Relaxed structures from a DFT study of the step C-H* + HfCl4 → C-HfCl3* + HCl on diamond(111), with one H on each top C atom

They can include metastable forms, forms that only their symmetry keeps from distorting, and reference structures, such as a clean host or a free molecule. Many lattices were held, and may come from another functional. Learned potentials proposed many of the starting structures, and made any amorphous part.

A slab (96 C and 32 H atoms), relaxed in r2SCAN+rVV10 with the first 48 atoms held:
128
Lattice="10.0616 0 0 -5.0308 8.7136 0 0 0 17" pbc="T T F"
H 1.258 0.726 4.75
H 3.773 0.726 4.75
H 6.288 0.726 4.75
H 8.804 0.726 4.75
H 0 2.905 4.75
H 2.515 2.905 4.75
H 5.031 2.905 4.75
H 7.546 2.905 4.75
H -1.258 5.083 4.75
H 1.258 5.083 4.75
H 3.773 5.083 4.75
H 6.288 5.083 4.75
H -2.515 7.261 4.75
H 0 7.261 4.75
H 2.515 7.261 4.75
H 5.031 7.261 4.75
C 1.258 0.726 5.851
C 3.773 0.726 5.851
C 6.288 0.726 5.851
C 8.804 0.726 5.851
C 0 2.905 5.851
C 2.515 2.905 5.851
C 5.031 2.905 5.851
C 7.546 2.905 5.851
C -1.258 5.083 5.851
C 1.258 5.083 5.851
C 3.773 5.083 5.851
C 6.288 5.083 5.851
C -2.515 7.261 5.851
C 0 7.261 5.851
C 2.515 7.261 5.851
C 5.031 7.261 5.851
C 0 0 6.364
C 2.515 0 6.364
C 5.031 0 6.364
C 7.546 0 6.364
C -1.258 2.178 6.364
C 1.258 2.178 6.364
C 3.773 2.178 6.364
C 6.288 2.178 6.364
C -2.515 4.357 6.364
C 0 4.357 6.364
C 2.515 4.357 6.364
C 5.031 4.357 6.364
C -3.773 6.535 6.364
C -1.258 6.535 6.364
C 1.258 6.535 6.364
C 3.773 6.535 6.364
C 0 0 7.905
C 2.515 0 7.905
C 5.031 0 7.906
C 7.546 0 7.905
C -1.258 2.178 7.906
C 1.258 2.178 7.905
C 3.773 2.178 7.905
C 6.289 2.178 7.906
C -2.515 4.357 7.905
C 0 4.357 7.905
C 2.515 4.357 7.905
C 5.031 4.357 7.905
C -3.773 6.535 7.906
C -1.258 6.535 7.905
C 1.258 6.535 7.905
C 3.773 6.535 7.905
C 0 1.452 8.418
C 2.515 1.452 8.418
C 5.031 1.452 8.418
C 7.546 1.452 8.418
C -1.258 3.631 8.418
C 1.258 3.631 8.418
C 3.773 3.631 8.418
C 6.289 3.631 8.418
C -2.515 5.809 8.418
C 0 5.809 8.418
C 2.515 5.809 8.418
C 5.031 5.809 8.418
C -3.773 7.988 8.418
C -1.258 7.988 8.418
C 1.258 7.987 8.418
C 3.773 7.987 8.418
C 0 1.452 9.966
C 2.515 1.452 9.966
C 5.031 1.452 9.966
C 7.546 1.452 9.966
C -1.258 3.631 9.966
C 1.258 3.631 9.966
C 3.773 3.631 9.966
C 6.289 3.631 9.966
C -2.515 5.809 9.966
C 0 5.809 9.966
C 2.515 5.809 9.966
C 5.031 5.809 9.966
C -3.773 7.987 9.966
C -1.258 7.988 9.966
C 1.258 7.987 9.966
C 3.773 7.987 9.966
C 1.258 0.726 10.453
C 3.773 0.726 10.453
C 6.289 0.726 10.453
C 8.804 0.726 10.453
C 0 2.905 10.453
C 2.515 2.905 10.453
C 5.031 2.904 10.453
C 7.546 2.904 10.453
C -1.258 5.083 10.453
C 1.258 5.083 10.453
C 3.773 5.083 10.453
C 6.289 5.083 10.453
C -2.515 7.261 10.453
C 0 7.261 10.453
C 2.515 7.261 10.453
C 5.031 7.261 10.453
H 1.258 0.726 11.559
H 3.773 0.726 11.559
H 6.288 0.726 11.559
H 8.804 0.726 11.559
H 0 2.905 11.559
H 2.515 2.905 11.559
H 5.031 2.904 11.559
H 7.546 2.904 11.559
H -1.258 5.083 11.559
H 1.258 5.083 11.559
H 3.773 5.083 11.559
H 6.289 5.083 11.559
H -2.515 7.261 11.559
H 0 7.261 11.559
H 2.515 7.261 11.559
H 5.031 7.261 11.559

A slab (96 C and 32 H atoms), relaxed in rev-vdW-DF2 with the first 48 atoms held:
128
Lattice="10.0616 0 0 -5.0308 8.7136 0 0 0 17" pbc="T T F"
H 1.258 0.726 4.75
H 3.773 0.726 4.75
H 6.288 0.726 4.75
H 8.804 0.726 4.75
H 0 2.905 4.75
H 2.515 2.905 4.75
H 5.031 2.905 4.75
H 7.546 2.905 4.75
H -1.258 5.083 4.75
H 1.258 5.083 4.75
H 3.773 5.083 4.75
H 6.288 5.083 4.75
H -2.515 7.261 4.75
H 0 7.261 4.75
H 2.515 7.261 4.75
H 5.031 7.261 4.75
C 1.258 0.726 5.851
C 3.773 0.726 5.851
C 6.288 0.726 5.851
C 8.804 0.726 5.851
C 0 2.905 5.851
C 2.515 2.905 5.851
C 5.031 2.905 5.851
C 7.546 2.905 5.851
C -1.258 5.083 5.851
C 1.258 5.083 5.851
C 3.773 5.083 5.851
C 6.288 5.083 5.851
C -2.515 7.261 5.851
C 0 7.261 5.851
C 2.515 7.261 5.851
C 5.031 7.261 5.851
C 0 0 6.364
C 2.515 0 6.364
C 5.031 0 6.364
C 7.546 0 6.364
C -1.258 2.178 6.364
C 1.258 2.178 6.364
C 3.773 2.178 6.364
C 6.288 2.178 6.364
C -2.515 4.357 6.364
C 0 4.357 6.364
C 2.515 4.357 6.364
C 5.031 4.357 6.364
C -3.773 6.535 6.364
C -1.258 6.535 6.364
C 1.258 6.535 6.364
C 3.773 6.535 6.364
C 0 0 7.91
C 2.515 0 7.91
C 5.031 0 7.91
C 7.546 0 7.91
C -1.258 2.178 7.91
C 1.258 2.178 7.91
C 3.773 2.178 7.91
C 6.288 2.178 7.91
C -2.515 4.357 7.91
C 0 4.357 7.91
C 2.515 4.357 7.91
C 5.031 4.357 7.91
C -3.773 6.535 7.91
C -1.258 6.535 7.91
C 1.258 6.535 7.91
C 3.773 6.535 7.91
C 0 1.452 8.424
C 2.515 1.452 8.424
C 5.031 1.452 8.424
C 7.546 1.452 8.424
C -1.258 3.631 8.424
C 1.258 3.631 8.424
C 3.773 3.631 8.424
C 6.289 3.631 8.424
C -2.515 5.809 8.424
C 0 5.809 8.424
C 2.515 5.809 8.424
C 5.031 5.809 8.424
C -3.773 7.987 8.424
C -1.258 7.987 8.424
C 1.258 7.987 8.424
C 3.773 7.987 8.424
C 0 1.452 9.975
C 2.515 1.452 9.975
C 5.031 1.452 9.975
C 7.546 1.452 9.975
C -1.258 3.631 9.975
C 1.258 3.631 9.975
C 3.773 3.631 9.975
C 6.288 3.631 9.975
C -2.515 5.809 9.975
C 0 5.809 9.975
C 2.515 5.809 9.975
C 5.031 5.809 9.975
C -3.773 7.987 9.975
C -1.258 7.987 9.975
C 1.258 7.987 9.975
C 3.773 7.988 9.975
C 1.258 0.726 10.464
C 3.773 0.726 10.464
C 6.288 0.726 10.464
C 8.804 0.726 10.464
C 0 2.905 10.464
C 2.515 2.905 10.464
C 5.031 2.905 10.464
C 7.546 2.905 10.464
C -1.258 5.083 10.464
C 1.258 5.083 10.464
C 3.773 5.083 10.464
C 6.288 5.083 10.464
C -2.515 7.261 10.464
C 0 7.261 10.464
C 2.515 7.261 10.464
C 5.031 7.261 10.464
H 1.258 0.726 11.579
H 3.773 0.726 11.579
H 6.288 0.726 11.579
H 8.804 0.726 11.579
H 0 2.905 11.579
H 2.515 2.905 11.58
H 5.031 2.905 11.579
H 7.546 2.905 11.579
H -1.258 5.083 11.579
H 1.258 5.083 11.579
H 3.773 5.083 11.579
H 6.288 5.083 11.579
H -2.515 7.261 11.579
H 0 7.261 11.579
H 2.515 7.261 11.579
H 5.031 7.261 11.579

A slab (96 C and 32 H atoms), relaxed in PBEsol with the first 48 atoms held:
128
Lattice="10.0616 0 0 -5.0308 8.7136 0 0 0 17" pbc="T T F"
H 1.258 0.726 4.75
H 3.773 0.726 4.75
H 6.288 0.726 4.75
H 8.804 0.726 4.75
H 0 2.905 4.75
H 2.515 2.905 4.75
H 5.031 2.905 4.75
H 7.546 2.905 4.75
H -1.258 5.083 4.75
H 1.258 5.083 4.75
H 3.773 5.083 4.75
H 6.288 5.083 4.75
H -2.515 7.261 4.75
H 0 7.261 4.75
H 2.515 7.261 4.75
H 5.031 7.261 4.75
C 1.258 0.726 5.851
C 3.773 0.726 5.851
C 6.288 0.726 5.851
C 8.804 0.726 5.851
C 0 2.905 5.851
C 2.515 2.905 5.851
C 5.031 2.905 5.851
C 7.546 2.905 5.851
C -1.258 5.083 5.851
C 1.258 5.083 5.851
C 3.773 5.083 5.851
C 6.288 5.083 5.851
C -2.515 7.261 5.851
C 0 7.261 5.851
C 2.515 7.261 5.851
C 5.031 7.261 5.851
C 0 0 6.364
C 2.515 0 6.364
C 5.031 0 6.364
C 7.546 0 6.364
C -1.258 2.178 6.364
C 1.258 2.178 6.364
C 3.773 2.178 6.364
C 6.288 2.178 6.364
C -2.515 4.357 6.364
C 0 4.357 6.364
C 2.515 4.357 6.364
C 5.031 4.357 6.364
C -3.773 6.535 6.364
C -1.258 6.535 6.364
C 1.258 6.535 6.364
C 3.773 6.535 6.364
C 0 0 7.904
C 2.515 0 7.904
C 5.031 0 7.904
C 7.546 0 7.904
C -1.258 2.178 7.904
C 1.258 2.178 7.904
C 3.773 2.178 7.904
C 6.288 2.178 7.904
C -2.515 4.357 7.904
C 0 4.357 7.904
C 2.515 4.357 7.904
C 5.031 4.357 7.904
C -3.773 6.535 7.904
C -1.258 6.535 7.904
C 1.258 6.535 7.904
C 3.773 6.535 7.904
C 0 1.452 8.415
C 2.515 1.452 8.415
C 5.031 1.452 8.415
C 7.546 1.452 8.415
C -1.258 3.631 8.415
C 1.258 3.631 8.415
C 3.773 3.631 8.415
C 6.289 3.631 8.415
C -2.515 5.809 8.415
C 0 5.809 8.415
C 2.515 5.809 8.415
C 5.031 5.809 8.415
C -3.773 7.987 8.415
C -1.258 7.987 8.415
C 1.258 7.987 8.415
C 3.773 7.987 8.415
C 0 1.452 9.961
C 2.515 1.452 9.961
C 5.031 1.452 9.961
C 7.546 1.452 9.961
C -1.258 3.631 9.961
C 1.258 3.631 9.961
C 3.773 3.631 9.961
C 6.288 3.631 9.961
C -2.515 5.809 9.961
C 0 5.809 9.961
C 2.515 5.809 9.961
C 5.031 5.809 9.961
C -3.773 7.987 9.961
C -1.258 7.987 9.961
C 1.258 7.987 9.961
C 3.773 7.988 9.961
C 1.258 0.726 10.446
C 3.773 0.726 10.446
C 6.288 0.726 10.446
C 8.804 0.726 10.446
C 0 2.905 10.446
C 2.515 2.905 10.446
C 5.031 2.905 10.446
C 7.546 2.905 10.446
C -1.258 5.083 10.446
C 1.258 5.083 10.446
C 3.773 5.083 10.446
C 6.288 5.083 10.446
C -2.515 7.261 10.446
C 0 7.261 10.446
C 2.515 7.261 10.446
C 5.031 7.261 10.446
H 1.258 0.726 11.562
H 3.773 0.726 11.562
H 6.288 0.726 11.562
H 8.804 0.726 11.562
H 0 2.905 11.562
H 2.515 2.905 11.562
H 5.031 2.905 11.562
H 7.546 2.905 11.562
H -1.258 5.083 11.562
H 1.258 5.083 11.562
H 3.773 5.083 11.562
H 6.288 5.083 11.562
H -2.515 7.261 11.562
H 0 7.261 11.562
H 2.515 7.261 11.562
H 5.031 7.261 11.562

A slab (96 C, 3 Cl, 31 H and 1 Hf atoms), relaxed in r2SCAN+rVV10 with the first 48 atoms held:
131
Lattice="10.0616 0 0 -5.0308 8.7136 0 0 0 19" pbc="T T F"
H 1.258 0.726 4.75
H 3.773 0.726 4.75
H 6.288 0.726 4.75
H 8.804 0.726 4.75
H 0 2.905 4.75
H 2.515 2.905 4.75
H 5.031 2.905 4.75
H 7.546 2.905 4.75
H -1.258 5.083 4.75
H 1.258 5.083 4.75
H 3.773 5.083 4.75
H 6.288 5.083 4.75
H -2.515 7.261 4.75
H 0 7.261 4.75
H 2.515 7.261 4.75
H 5.031 7.261 4.75
C 1.258 0.726 5.851
C 3.773 0.726 5.851
C 6.288 0.726 5.851
C 8.804 0.726 5.851
C 0 2.905 5.851
C 2.515 2.905 5.851
C 5.031 2.905 5.851
C 7.546 2.905 5.851
C -1.258 5.083 5.851
C 1.258 5.083 5.851
C 3.773 5.083 5.851
C 6.288 5.083 5.851
C -2.515 7.261 5.851
C 0 7.261 5.851
C 2.515 7.261 5.851
C 5.031 7.261 5.851
C 0 0 6.364
C 2.515 0 6.364
C 5.031 0 6.364
C 7.546 0 6.364
C -1.258 2.178 6.364
C 1.258 2.178 6.364
C 3.773 2.178 6.364
C 6.288 2.178 6.364
C -2.515 4.357 6.364
C 0 4.357 6.364
C 2.515 4.357 6.364
C 5.031 4.357 6.364
C -3.773 6.535 6.364
C -1.258 6.535 6.364
C 1.258 6.535 6.364
C 3.773 6.535 6.364
C 0.001 0.001 7.909
C 2.514 0.001 7.909
C 5.031 0 7.904
C 7.546 0 7.904
C -1.256 2.178 7.908
C 1.258 2.177 7.909
C 3.772 2.178 7.908
C 6.289 2.179 7.904
C -2.516 4.357 7.904
C 0 4.357 7.904
C 2.516 4.357 7.904
C 5.031 4.357 7.904
C -3.773 6.536 7.908
C -1.258 6.535 7.904
C 1.258 6.535 7.904
C 3.773 6.535 7.904
C 0.003 1.45 8.426
C 2.512 1.45 8.426
C 5.031 1.453 8.416
C 7.546 1.452 8.416
C -1.258 3.631 8.416
C 1.258 3.631 8.415
C 3.773 3.631 8.416
C 6.289 3.631 8.418
C -2.515 5.809 8.416
C 0 5.809 8.416
C 2.515 5.809 8.416
C 5.031 5.809 8.416
C -3.773 7.991 8.425
C -1.257 7.987 8.414
C 1.258 7.987 8.416
C 3.773 7.987 8.414
C 0.004 1.45 9.986
C 2.512 1.45 9.985
C 5.033 1.453 9.961
C 7.544 1.453 9.961
C -1.259 3.633 9.961
C 1.258 3.634 9.957
C 3.775 3.633 9.961
C 6.288 3.631 9.965
C -2.515 5.806 9.961
C 0 5.809 9.964
C 2.515 5.809 9.964
C 5.03 5.806 9.961
C -3.773 7.992 9.985
C -1.255 7.986 9.957
C 1.258 7.988 9.964
C 3.77 7.986 9.957
C 3.78 0.722 10.446
C 8.797 0.722 10.446
C 0 2.912 10.446
C 2.516 2.912 10.446
C 1.258 5.084 10.45
C -2.509 7.257 10.446
C 0.001 7.261 10.45
C 2.515 7.261 10.45
C 5.024 7.257 10.446
C 1.258 0.726 10.53
C 6.289 0.726 10.451
C 5.031 2.904 10.453
C 7.546 2.904 10.453
C -1.258 5.083 10.451
C 3.773 5.083 10.451
C 6.288 5.083 10.453
H 3.817 0.706 11.551
H 6.289 0.729 11.557
H 8.76 0.707 11.551
H 5.029 2.903 11.558
H 7.548 2.903 11.558
H -0.005 2.952 11.551
H 2.52 2.952 11.551
H -1.26 5.082 11.557
H 1.258 5.08 11.556
H 3.775 5.082 11.557
H 6.288 5.085 11.558
H -2.476 7.233 11.551
H 4.991 7.233 11.551
H -0.002 7.263 11.556
H 2.518 7.263 11.556
Hf 1.26 0.715 12.842
Cl -0.546 1.762 13.859
Cl 3.069 1.759 13.859
Cl -3.774 7.339 13.857

A slab (96 C, 3 Cl, 31 H and 1 Hf atoms), relaxed in rev-vdW-DF2 with the first 48 atoms held:
131
Lattice="10.0616 0 0 -5.0308 8.7136 0 0 0 19" pbc="T T F"
H 1.258 0.726 4.75
H 3.773 0.726 4.75
H 6.288 0.726 4.75
H 8.804 0.726 4.75
H 0 2.905 4.75
H 2.515 2.905 4.75
H 5.031 2.905 4.75
H 7.546 2.905 4.75
H -1.258 5.083 4.75
H 1.258 5.083 4.75
H 3.773 5.083 4.75
H 6.288 5.083 4.75
H -2.515 7.261 4.75
H 0 7.261 4.75
H 2.515 7.261 4.75
H 5.031 7.261 4.75
C 1.258 0.726 5.851
C 3.773 0.726 5.851
C 6.288 0.726 5.851
C 8.804 0.726 5.851
C 0 2.905 5.851
C 2.515 2.905 5.851
C 5.031 2.905 5.851
C 7.546 2.905 5.851
C -1.258 5.083 5.851
C 1.258 5.083 5.851
C 3.773 5.083 5.851
C 6.288 5.083 5.851
C -2.515 7.261 5.851
C 0 7.261 5.851
C 2.515 7.261 5.851
C 5.031 7.261 5.851
C 0 0 6.364
C 2.515 0 6.364
C 5.031 0 6.364
C 7.546 0 6.364
C -1.258 2.178 6.364
C 1.258 2.178 6.364
C 3.773 2.178 6.364
C 6.288 2.178 6.364
C -2.515 4.357 6.364
C 0 4.357 6.364
C 2.515 4.357 6.364
C 5.031 4.357 6.364
C -3.773 6.535 6.364
C -1.258 6.535 6.364
C 1.258 6.535 6.364
C 3.773 6.535 6.364
C 0.001 0.001 7.913
C 2.514 0.001 7.913
C 5.031 0 7.908
C 7.546 0 7.908
C -1.256 2.178 7.912
C 1.258 2.177 7.913
C 3.772 2.178 7.912
C 6.288 2.179 7.908
C -2.516 4.357 7.908
C 0 4.357 7.908
C 2.516 4.357 7.908
C 5.031 4.357 7.908
C -3.773 6.537 7.912
C -1.258 6.535 7.908
C 1.258 6.535 7.909
C 3.773 6.535 7.908
C 0.004 1.45 8.433
C 2.512 1.45 8.433
C 5.031 1.452 8.422
C 7.546 1.452 8.422
C -1.258 3.631 8.422
C 1.258 3.631 8.42
C 3.774 3.631 8.422
C 6.288 3.631 8.423
C -2.515 5.809 8.422
C 0 5.809 8.422
C 2.515 5.809 8.422
C 5.031 5.809 8.422
C -3.773 7.992 8.433
C -1.257 7.987 8.42
C 1.258 7.988 8.422
C 3.773 7.987 8.42
C 0.004 1.45 9.997
C 2.511 1.45 9.996
C 5.033 1.453 9.971
C 7.544 1.453 9.971
C -1.259 3.633 9.971
C 1.258 3.634 9.967
C 3.775 3.633 9.971
C 6.288 3.631 9.974
C -2.515 5.807 9.971
C 0 5.809 9.974
C 2.515 5.809 9.974
C 5.03 5.807 9.971
C -3.773 7.992 9.996
C -1.255 7.986 9.967
C 1.258 7.987 9.974
C 3.77 7.986 9.967
C 1.258 0.726 10.543
C 3.78 0.722 10.457
C 6.289 0.726 10.463
C 8.797 0.722 10.458
C 0 2.912 10.458
C 2.515 2.912 10.458
C 5.031 2.905 10.464
C 7.546 2.905 10.464
C -1.258 5.083 10.463
C 1.258 5.084 10.461
C 3.773 5.083 10.463
C 6.289 5.083 10.464
C -2.509 7.258 10.457
C 0.001 7.261 10.461
C 2.515 7.261 10.461
C 5.024 7.258 10.457
H 3.818 0.704 11.571
H 6.288 0.728 11.578
H 8.759 0.705 11.572
H 5.031 2.905 11.578
H 7.546 2.905 11.578
H -0.004 2.954 11.572
H 2.519 2.953 11.572
H -1.259 5.082 11.578
H 1.258 5.08 11.577
H 3.775 5.082 11.578
H 6.288 5.083 11.578
H -2.474 7.234 11.572
H 4.99 7.234 11.572
H -0.002 7.263 11.577
H 2.518 7.263 11.577
Hf 1.261 0.717 12.875
Cl -0.555 1.77 13.885
Cl 3.08 1.765 13.885
Cl -3.773 7.33 13.883

A slab (96 C, 3 Cl, 31 H and 1 Hf atoms), relaxed in PBEsol with the first 48 atoms held:
131
Lattice="10.0616 0 0 -5.0308 8.7136 0 0 0 19" pbc="T T F"
H 1.258 0.726 4.75
H 3.773 0.726 4.75
H 6.288 0.726 4.75
H 8.804 0.726 4.75
H 0 2.905 4.75
H 2.515 2.905 4.75
H 5.031 2.905 4.75
H 7.546 2.905 4.75
H -1.258 5.083 4.75
H 1.258 5.083 4.75
H 3.773 5.083 4.75
H 6.288 5.083 4.75
H -2.515 7.261 4.75
H 0 7.261 4.75
H 2.515 7.261 4.75
H 5.031 7.261 4.75
C 1.258 0.726 5.851
C 3.773 0.726 5.851
C 6.288 0.726 5.851
C 8.804 0.726 5.851
C 0 2.905 5.851
C 2.515 2.905 5.851
C 5.031 2.905 5.851
C 7.546 2.905 5.851
C -1.258 5.083 5.851
C 1.258 5.083 5.851
C 3.773 5.083 5.851
C 6.288 5.083 5.851
C -2.515 7.261 5.851
C 0 7.261 5.851
C 2.515 7.261 5.851
C 5.031 7.261 5.851
C 0 0 6.364
C 2.515 0 6.364
C 5.031 0 6.364
C 7.546 0 6.364
C -1.258 2.178 6.364
C 1.258 2.178 6.364
C 3.773 2.178 6.364
C 6.288 2.178 6.364
C -2.515 4.357 6.364
C 0 4.357 6.364
C 2.515 4.357 6.364
C 5.031 4.357 6.364
C -3.773 6.535 6.364
C -1.258 6.535 6.364
C 1.258 6.535 6.364
C 3.773 6.535 6.364
C 0.001 0.001 7.906
C 2.514 0.001 7.906
C 5.031 0 7.902
C 7.546 0 7.902
C -1.256 2.178 7.906
C 1.258 2.177 7.907
C 3.772 2.178 7.906
C 6.288 2.179 7.902
C -2.516 4.357 7.902
C 0 4.357 7.902
C 2.516 4.357 7.902
C 5.031 4.357 7.902
C -3.773 6.537 7.906
C -1.258 6.535 7.902
C 1.258 6.535 7.902
C 3.773 6.535 7.902
C 0.004 1.45 8.423
C 2.512 1.45 8.423
C 5.031 1.452 8.413
C 7.546 1.452 8.413
C -1.258 3.631 8.413
C 1.258 3.631 8.412
C 3.773 3.631 8.413
C 6.288 3.631 8.415
C -2.515 5.809 8.413
C 0 5.809 8.414
C 2.515 5.809 8.414
C 5.031 5.809 8.413
C -3.773 7.991 8.423
C -1.258 7.987 8.412
C 1.258 7.988 8.414
C 3.773 7.987 8.412
C 0.004 1.45 9.98
C 2.511 1.45 9.98
C 5.033 1.453 9.958
C 7.544 1.453 9.958
C -1.259 3.632 9.958
C 1.258 3.633 9.955
C 3.775 3.632 9.958
C 6.288 3.631 9.961
C -2.515 5.807 9.958
C 0 5.809 9.959
C 2.515 5.809 9.959
C 5.03 5.807 9.958
C -3.773 7.993 9.98
C -1.255 7.986 9.955
C 1.258 7.987 9.959
C 3.771 7.986 9.955
C 3.779 0.723 10.44
C 6.289 0.726 10.445
C 8.798 0.723 10.44
C 0 2.911 10.441
C 2.515 2.911 10.441
C 5.031 2.904 10.446
C 7.546 2.904 10.446
C -1.258 5.083 10.445
C 1.258 5.084 10.444
C 3.773 5.083 10.445
C 6.289 5.083 10.446
C -2.51 7.258 10.44
C 0.001 7.261 10.444
C 2.515 7.261 10.444
C 5.025 7.258 10.44
C 1.258 0.726 10.522
H 3.812 0.709 11.558
H 6.288 0.727 11.56
H 8.765 0.71 11.558
H -0.005 2.946 11.558
H 2.52 2.946 11.558
H 5.029 2.904 11.561
H 7.548 2.904 11.561
H -1.259 5.082 11.56
H 1.258 5.082 11.559
H 3.774 5.082 11.56
H 6.288 5.085 11.561
H -2.481 7.236 11.558
H 4.997 7.236 11.558
H -0.001 7.262 11.559
H 2.516 7.262 11.559
Hf 1.261 0.717 12.837
Cl -0.538 1.759 13.859
Cl 3.061 1.757 13.858
Cl -3.771 7.351 13.858
